Relaxed structures from a DFT study of the P vacancy at the antiphase boundary on (110) in GaP (F-43m); after sliding sideways from the ideal structure

They can include metastable forms, forms that only their symmetry keeps from distorting, and reference structures, such as a clean host or a free molecule. Many lattices were held, and may come from another functional. Learned potentials proposed many of the starting structures, and made any amorphous part.

A periodic cell with the fault and a point defect at one site (108 Ga and 107 P atoms, charge +1), relaxed in r2SCAN:
215
Lattice="0 10.9329 0 -11.5961 0 0 0 0 34.8195" pbc="T T T"
P -11.591 4.307 0.942
P -7.725 4.308 0.942
P -3.86 4.308 0.943
P -11.591 9.774 0.943
P -7.725 9.774 0.943
P -3.86 9.774 0.943
Ga -9.658 2.943 0.959
Ga -5.793 2.943 0.958
Ga -1.927 2.943 0.958
Ga -9.658 8.41 0.958
Ga -5.793 8.409 0.958
Ga -1.927 8.409 0.958
Ga -11.592 0.21 2.863
Ga -7.726 0.21 2.863
Ga -3.861 0.21 2.863
P -9.659 1.575 2.906
P -5.793 1.576 2.905
P -1.929 1.575 2.905
Ga -11.591 5.677 2.862
Ga -7.727 5.677 2.862
Ga -3.861 5.677 2.862
P -9.659 7.043 2.905
P -5.794 7.042 2.905
P -1.928 7.042 2.905
Ga -9.661 2.961 4.838
Ga -5.795 2.961 4.836
Ga -1.931 2.961 4.836
P -11.594 4.319 4.787
P -7.728 4.319 4.787
P -3.863 4.32 4.787
Ga -9.661 8.426 4.837
Ga -5.796 8.427 4.838
Ga -1.93 8.427 4.838
P -11.593 9.786 4.789
P -7.729 9.786 4.789
P -3.863 9.785 4.788
Ga -7.729 0.094 6.795
Ga -3.865 0.093 6.794
Ga 0 0.094 6.795
P -9.662 1.509 6.766
P -5.796 1.51 6.762
P -1.933 1.51 6.761
Ga -7.729 5.557 6.794
Ga -3.865 5.558 6.794
Ga 0 5.557 6.794
P -9.663 6.973 6.761
P -5.798 6.974 6.762
P -1.931 6.974 6.762
Ga -7.728 4.014 8.641
Ga -3.866 4.018 8.643
Ga -0.004 4.013 8.64
Ga -7.731 9.478 8.637
Ga -3.866 9.48 8.638
Ga -0.001 9.478 8.637
P -9.664 2.6 8.69
P -5.796 2.595 8.688
P -1.937 2.594 8.687
P -9.664 8.062 8.684
P -5.799 8.064 8.685
P -1.934 8.064 8.685
Ga -9.665 1.133 10.595
Ga -5.794 1.141 10.598
Ga -1.942 1.139 10.597
Ga -9.665 6.613 10.596
Ga -5.803 6.618 10.602
Ga -1.932 6.618 10.601
P -7.732 5.255 10.656
P -3.868 5.261 10.66
P -0.002 5.255 10.656
P -7.73 10.718 10.658
P -3.869 10.703 10.663
P -0.005 10.718 10.658
P -5.799 2.527 12.537
P -1.941 2.527 12.535
P -9.665 2.553 12.538
P -9.666 7.995 12.544
Ga -7.721 3.905 12.573
Ga -3.871 3.897 12.57
Ga -0.017 3.899 12.568
P -5.813 7.985 12.563
P -1.925 7.991 12.559
Ga -3.871 9.35 12.587
Ga -11.589 9.37 12.577
Ga -7.742 9.366 12.574
Ga -9.656 1.142 14.404
Ga -5.788 1.175 14.485
Ga -1.944 1.173 14.478
P -11.577 5.236 14.51
P -7.764 5.219 14.527
P -3.871 5.257 14.502
Ga -9.662 6.623 14.476
Ga -5.818 6.604 14.504
Ga -1.933 6.614 14.5
P -7.729 10.749 14.523
P -3.867 10.729 14.505
P -11.593 10.757 14.526
P -5.856 2.531 16.426
P -1.903 2.526 16.426
Ga -7.901 3.791 16.42
Ga -11.529 3.863 16.421
Ga -3.881 3.904 16.425
P -9.668 7.982 16.425
P -5.808 7.991 16.426
P -1.93 7.995 16.426
Ga -7.745 9.349 16.424
Ga -11.588 9.354 16.424
Ga -3.87 9.36 16.425
P -11.574 5.231 18.338
P -7.766 5.214 18.32
P -3.871 5.255 18.35
Ga -5.819 6.599 18.345
Ga -1.931 6.611 18.35
P -7.723 10.74 18.332
P -3.868 10.727 18.346
P -0.005 10.747 18.33
Ga -5.788 1.176 18.368
Ga -1.947 1.174 18.373
Ga -9.662 6.621 18.374
Ga -9.658 1.106 18.487
P -5.798 2.524 20.317
P -1.941 2.524 20.318
P -9.665 2.552 20.319
Ga -7.718 3.903 20.277
Ga -3.87 3.895 20.282
Ga -0.019 3.896 20.282
P -9.666 7.99 20.309
P -5.812 7.978 20.29
P -1.925 7.985 20.293
Ga -3.871 9.345 20.263
Ga -11.59 9.362 20.28
Ga -7.739 9.358 20.282
P -7.731 5.251 22.195
P -3.866 5.256 22.193
P -0.001 5.251 22.196
P -7.729 10.714 22.195
P -3.868 10.699 22.188
P -0.004 10.714 22.195
Ga -9.664 1.129 22.263
Ga -5.793 1.137 22.255
Ga -1.941 1.135 22.256
Ga -9.664 6.608 22.257
Ga -5.801 6.613 22.252
Ga -1.931 6.614 22.252
P -9.664 2.598 24.165
P -5.795 2.591 24.166
P -1.936 2.591 24.166
Ga -7.726 4.01 24.212
Ga -3.865 4.015 24.211
Ga -0.005 4.01 24.213
P -9.663 8.059 24.168
P -5.797 8.06 24.167
P -1.932 8.06 24.167
Ga -7.73 9.475 24.216
Ga -3.865 9.477 24.214
Ga 0 9.476 24.216
Ga -7.728 0.091 26.059
Ga -3.864 0.09 26.059
Ga 0 0.091 26.059
P -9.662 1.506 26.088
P -5.796 1.507 26.092
P -1.932 1.507 26.093
Ga -7.729 5.554 26.059
Ga -3.864 5.555 26.059
Ga 0.001 5.554 26.06
P -9.662 6.97 26.092
P -5.797 6.971 26.091
P -1.931 6.972 26.091
Ga -9.661 2.958 28.017
Ga -5.795 2.958 28.018
Ga -1.93 2.958 28.018
Ga -9.661 8.424 28.016
Ga -5.795 8.424 28.016
Ga -1.93 8.424 28.016
P -11.593 4.316 28.067
P -7.728 4.316 28.066
P -3.863 4.317 28.067
P -11.593 9.783 28.065
P -7.728 9.783 28.065
P -3.863 9.783 28.065
P -9.659 1.573 29.948
P -5.793 1.574 29.949
P -1.929 1.573 29.949
P -9.659 7.041 29.949
P -5.794 7.04 29.949
P -1.928 7.04 29.949
Ga -11.592 0.208 29.991
Ga -7.726 0.208 29.991
Ga -3.861 0.208 29.991
Ga -11.591 5.675 29.992
Ga -7.727 5.675 29.992
Ga -3.861 5.675 29.992
Ga -9.658 2.942 31.896
Ga -5.793 2.942 31.896
Ga -1.927 2.942 31.896
P -11.591 4.306 31.912
P -7.725 4.307 31.912
P -3.86 4.306 31.912
Ga -9.658 8.409 31.896
Ga -5.793 8.408 31.896
Ga -1.927 8.408 31.896
P -11.591 9.773 31.912
P -7.725 9.773 31.912
P -3.86 9.773 31.912
Ga -11.591 0.209 33.837
Ga -7.725 0.209 33.837
Ga -3.86 0.209 33.837
P -9.658 1.576 33.837
P -5.792 1.576 33.837
P -1.927 1.575 33.837
Ga -11.591 5.676 33.837
Ga -7.726 5.676 33.837
Ga -3.86 5.675 33.837
P -9.658 7.042 33.837
P -5.793 7.042 33.837
P -1.927 7.042 33.837
